Relaxed crystal structures

B23C18N23 (Cm), relaxed in r2SCAN:
{"group": "Cm", "cell": {"a": 7.508, "b": 39.831, "c": 4.306, "beta": 111.85}, "sites": [["C", "2a", 0, 0, 0], ["C", "2a", 0, 0, 0.334], ["C", "4b", 0.0003, 0.0307, 0.501], ["C", "4b", 0.0003, 0.0308, 0.8332], ["C", "4b", 0.0011, 0.0618, 0.0013], ["C", "4b", 0.001, 0.0614, 0.3336], ["C", "4b", 0.0024, 0.0922, 0.4992], ["C", "4b", 0.0023, 0.0926, 0.8344], ["C", "4b", 0.0038, 0.1231, 0.0074], ["C", "4b", 0.0038, 0.1226, 0.3341], ["B", "4b", 0.0056, 0.155, 0.5192], ["N", "4b", 0.0054, 0.1541, 0.8547], ["B", "4b", 0.0068, 0.1859, 0.0252], ["N", "4b", 0.0068, 0.1864, 0.3577], ["B", "4b", 0.0077, 0.2177, 0.5243], ["N", "4b", 0.0075, 0.2172, 0.8577], ["B", "4b", 0.0083, 0.2488, 0.0246], ["N", "4b", 0.0081, 0.2489, 0.3581], ["B", "4b", 0.0091, 0.2804, 0.5251], ["N", "4b", 0.0089, 0.2802, 0.8587], ["B", "4b", 0.0104, 0.3117, 0.026], ["N", "4b", 0.01, 0.3117, 0.3595], ["B", "4b", 0.012, 0.3432, 0.5273], ["N", "4b", 0.012, 0.343, 0.8611], ["B", "4b", 0.0139, 0.3745, 0.0288], ["N", "4b", 0.0139, 0.3744, 0.3626], ["B", "4b", 0.0142, 0.4059, 0.5295], ["N", "4b", 0.014, 0.4058, 0.8629], ["B", "4b", 0.0143, 0.4373, 0.0296], ["N", "4b", 0.0142, 0.4372, 0.3632], ["B", "4b", 0.0142, 0.4686, 0.5296], ["N", "4b", 0.014, 0.4686, 0.8631], ["B", "2a", 0.5141, 0, 0.0295], ["N", "2a", 0.5138, 0, 0.363]]}

B5C6N5 (Cc), relaxed in r2SCAN:
{"group": "Cc", "cell": {"a": 7.523, "b": 39.767, "c": 4.298, "beta": 111.45}, "sites": [["C", "4a", -0.0042, 0.0154, 0.4978], ["C", "4a", -0.0042, 0.0155, 0.8303], ["C", "4a", -0.0036, 0.0463, -0.0025], ["C", "4a", -0.0036, 0.0462, 0.3312], ["C", "4a", -0.0022, 0.0769, 0.4989], ["C", "4a", -0.0022, 0.0771, 0.8312], ["C", "4a", 0, 0.1081, 0], ["C", "4a", -0.0001, 0.1078, 0.3324], ["C", "4a", 0.0028, 0.1386, 0.4989], ["C", "4a", 0.0028, 0.139, 0.834], ["C", "4a", 0.0059, 0.1696, 0.0079], ["C", "4a", 0.0061, 0.1691, 0.3349], ["B", "4a", 0.0091, 0.2015, 0.5204], ["N", "4a", 0.0091, 0.2006, 0.8562], ["B", "4a", 0.0115, 0.2325, 0.0272], ["N", "4a", 0.0116, 0.233, 0.36], ["B", "4a", 0.0134, 0.2644, 0.5271], ["N", "4a", 0.0132, 0.2638, 0.8607], ["B", "4a", 0.0146, 0.2956, 0.0279], ["N", "4a", 0.0147, 0.2956, 0.3618], ["B", "4a", 0.0156, 0.3272, 0.5289], ["N", "4a", 0.0155, 0.3269, 0.8627], ["B", "4a", 0.0149, 0.3585, 0.0288], ["N", "4a", 0.0148, 0.3585, 0.3625], ["B", "4a", 0.0136, 0.39, 0.5281], ["N", "4a", 0.0136, 0.3899, 0.8619], ["B", "4a", 0.0117, 0.4214, 0.027], ["N", "4a", 0.0115, 0.4214, 0.3607], ["B", "4a", 0.0097, 0.4528, 0.5258], ["N", "4a", 0.0094, 0.4528, 0.8594], ["B", "4a", 0.0086, 0.4843, 0.0251], ["N", "4a", 0.0082, 0.4843, 0.3587]]}

B23C18N23 (P-6m2), relaxed in r2SCAN:
{"group": "P-6m2", "cell": {"a": 2.486, "c": 111.124}, "sites": [["C", "1a", 0, 0, 0], ["C", "1c", "1/3", "2/3", 0], ["C", "2g", 0, 0, 0.0315], ["C", "2i", "2/3", "1/3", 0.0315], ["C", "2g", 0, 0, 0.0633], ["C", "2h", "1/3", "2/3", 0.0633], ["C", "2g", 0, 0, 0.0953], ["C", "2i", "2/3", "1/3", 0.0953], ["C", "2g", 0, 0, 0.127], ["C", "2h", "1/3", "2/3", 0.127], ["B", "2g", 0, 0, 0.1579], ["N", "2i", "2/3", "1/3", 0.1579], ["N", "2g", 0, 0, 0.1888], ["B", "2i", "2/3", "1/3", 0.1888], ["B", "2g", 0, 0, 0.2198], ["N", "2i", "2/3", "1/3", 0.2198], ["N", "2g", 0, 0, 0.2508], ["B", "2i", "2/3", "1/3", 0.2508], ["B", "2g", 0, 0, 0.2818], ["N", "2i", "2/3", "1/3", 0.2818], ["N", "2g", 0, 0, 0.3129], ["B", "2i", "2/3", "1/3", 0.3129], ["B", "2g", 0, 0, 0.344], ["N", "2i", "2/3", "1/3", 0.344], ["N", "2g", 0, 0, 0.3751], ["B", "2i", "2/3", "1/3", 0.3751], ["B", "2g", 0, 0, 0.4063], ["N", "2i", "2/3", "1/3", 0.4063], ["N", "2g", 0, 0, 0.4375], ["B", "2i", "2/3", "1/3", 0.4375], ["B", "2g", 0, 0, 0.4688], ["N", "2i", "2/3", "1/3", 0.4688], ["N", "1b", 0, 0, 0.5], ["B", "1f", "2/3", "1/3", 0.5]]}

B23C18N23 (Cm), relaxed in r2SCAN:
{"group": "Im", "cell": {"a": 7.094, "b": 2.484, "c": 69.01, "beta": 100.28}, "sites": [["C", "2a", 0, 0, 0], ["C", "2a", -0.0014, 0.5, 0.01], ["C", "2a", -0.0034, 0.5, 0.0307], ["C", "2a", -0.004, 0, 0.0408], ["C", "2a", -0.0041, 0, 0.0615], ["C", "2a", -0.0036, 0.5, 0.0717], ["C", "2a", -0.0019, 0.5, 0.0923], ["C", "2a", -0.0006, 0, 0.1025], ["C", "2a", 0.0028, 0, 0.1232], ["C", "2a", 0.0047, 0.5, 0.1334], ["C", "2a", 0.0092, 0.5, 0.1541], ["C", "2a", 0.0117, 0, 0.1643], ["C", "2a", 0.017, 0, 0.185], ["C", "2a", 0.0197, 0.5, 0.1953], ["C", "2a", 0.0252, 0.5, 0.216], ["C", "2a", 0.0278, 0, 0.2262], ["C", "2a", 0.0324, 0, 0.2471], ["C", "2a", 0.0343, 0.5, 0.2573], ["B", "2a", 0.0359, 0.5, 0.2796], ["N", "2a", 0.0359, 0, 0.2902], ["B", "2a", 0.0332, 0, 0.311], ["N", "2a", 0.0314, 0.5, 0.3216], ["B", "2a", 0.0266, 0.5, 0.3423], ["N", "2a", 0.024, 0, 0.3528], ["B", "2a", 0.0189, 0, 0.3735], ["N", "2a", 0.0164, 0.5, 0.3841], ["B", "2a", 0.0122, 0.5, 0.4048], ["N", "2a", 0.0103, 0, 0.4154], ["B", "2a", 0.0077, 0, 0.4361], ["N", "2a", 0.0067, 0.5, 0.4467], ["B", "2a", 0.0059, 0.5, 0.4676], ["N", "2a", 0.0057, 0, 0.4781], ["B", "2a", 0.0069, 0, 0.4991], ["N", "2a", 0.0066, 0.5, 0.5095], ["B", "2a", 0.0083, 0.5, 0.5305], ["N", "2a", 0.0087, 0, 0.5409], ["B", "2a", 0.0102, 0, 0.5619], ["N", "2a", 0.0106, 0.5, 0.5724], ["B", "2a", 0.0126, 0.5, 0.5933], ["N", "2a", 0.0134, 0, 0.6038], ["B", "2a", 0.0163, 0, 0.6248], ["N", "2a", 0.0178, 0.5, 0.6352], ["B", "2a", 0.0221, 0.5, 0.6563], ["N", "2a", 0.0242, 0, 0.6667], ["B", "2a", 0.0296, 0, 0.6878], ["N", "2a", 0.0321, 0.5, 0.6982], ["B", "2a", 0.0378, 0.5, 0.7193], ["N", "2a", 0.0401, 0, 0.7297], ["B", "2a", 0.0443, 0, 0.7507], ["N", "2a", 0.0452, 0.5, 0.7612], ["B", "2a", 0.0423, 0.5, 0.7819], ["N", "2a", 0.0405, 0, 0.7925], ["B", "2a", 0.0348, 0, 0.8131], ["N", "2a", 0.0318, 0.5, 0.8237], ["B", "2a", 0.0263, 0.5, 0.8443], ["N", "2a", 0.0235, 0, 0.8549], ["B", "2a", 0.019, 0, 0.8756], ["N", "2a", 0.0167, 0.5, 0.8861], ["B", "2a", 0.0133, 0.5, 0.9068], ["N", "2a", 0.0117, 0, 0.9174], ["B", "2a", 0.009, 0, 0.9381], ["N", "2a", 0.0075, 0.5, 0.9487], ["B", "2a", 0.0047, 0.5, 0.9693], ["N", "2a", 0.0029, 0, 0.9799]]}
